Relaxed crystal structures

Na4Sr2SiAs4 (Cc), relaxed in HSE06:
{"group": "Cc", "cell": {"a": 9.54, "b": 16.496, "c": 7.453, "beta": 91.02}, "sites": [["Na", "4a", 0, 0.0725, 0], ["Na", "4a", 0.0781, 0.4218, 0.5397], ["Na", "4a", 0.0823, 0.2354, 0.7036], ["Na", "4a", 0.2977, 0.3521, 0.0265], ["Sr", "4a", 0.0024, 0.2606, 0.2005], ["Sr", "4a", 0.2861, 0.0247, 0.6982], ["Si", "4a", 0.295, 0.1669, 0.3161], ["As", "4a", 0.0822, 0.0976, 0.4065], ["As", "4a", 0.287, 0.3036, 0.4145], ["As", "4a", 0.2894, 0.1629, 0.9932], ["As", "4a", 0.4991, 0.0955, 0.4231]]}

Sr2Hf3O8 (C2/m), relaxed in HSE06:
{"group": "C2/m", "cell": {"a": 8.134, "b": 8.123, "c": 10.982, "beta": 100.37}, "sites": [["Sr", "4i", 0.0547, 0, 0.1926], ["Sr", "4i", 0.5525, 0, 0.1917], ["Hf", "4e", 0.25, 0.25, 0], ["Hf", "8j", 0.3465, 0.2499, 0.3824], ["O", "4g", 0, 0.3044, 0], ["O", "4i", 0.1936, 0, -0.0055], ["O", "8j", 0.2914, 0.2438, 0.1913], ["O", "4i", 0.3477, 0, 0.3562], ["O", "4i", 0.837, 0, 0.3488], ["O", "8j", 0.1048, 0.245, 0.4152]]}

Sr2Hf3O8 (P-1), relaxed in HSE06:
{"group": "P-1", "cell": {"a": 5.772, "b": 5.773, "c": 10.891, "alpha": 97.65, "beta": 97.44, "gamma": 89.93}, "sites": [["Sr", "2i", 0.052, 0.0447, 0.1908], ["Sr", "2i", 0.5385, 0.5609, 0.1957], ["Hf", "1c", 0, 0.5, 0], ["Hf", "1d", 0.5, 0, 0], ["Hf", "2i", 0.0968, 0.6005, 0.3821], ["Hf", "2i", 0.591, 0.0947, 0.3806], ["O", "2i", 0.7182, 0.2977, 0.0316], ["O", "2i", 0.2059, 0.206, 0.9993], ["O", "2i", 0.0904, 0.5867, 0.1914], ["O", "2i", 0.5043, 0.0028, 0.1902], ["O", "2i", 0.3385, 0.3403, 0.3522], ["O", "2i", 0.8377, 0.8386, 0.3516], ["O", "2i", 0.8531, 0.3528, 0.4086], ["O", "2i", 0.3545, 0.8548, 0.4201]]}

Sr3Y(BO3)3 (R-3), relaxed in HSE06:
{"group": "R-3", "cell": {"a": 12.451, "c": 9.428}, "sites": [["Sr", "18f", 0.0417, 0.4591, 0.3176], ["Y", "3a", 0, 0, 0], ["Y", "3b", 0, 0, 0.5], ["B", "18f", 0.0524, 0.2003, 0.2401], ["O", "18f", 0.0168, 0.7469, 0.7958], ["O", "18f", 0.056, 0.8858, 0.1404], ["O", "18f", 0.0622, 0.1757, 0.3813]]}
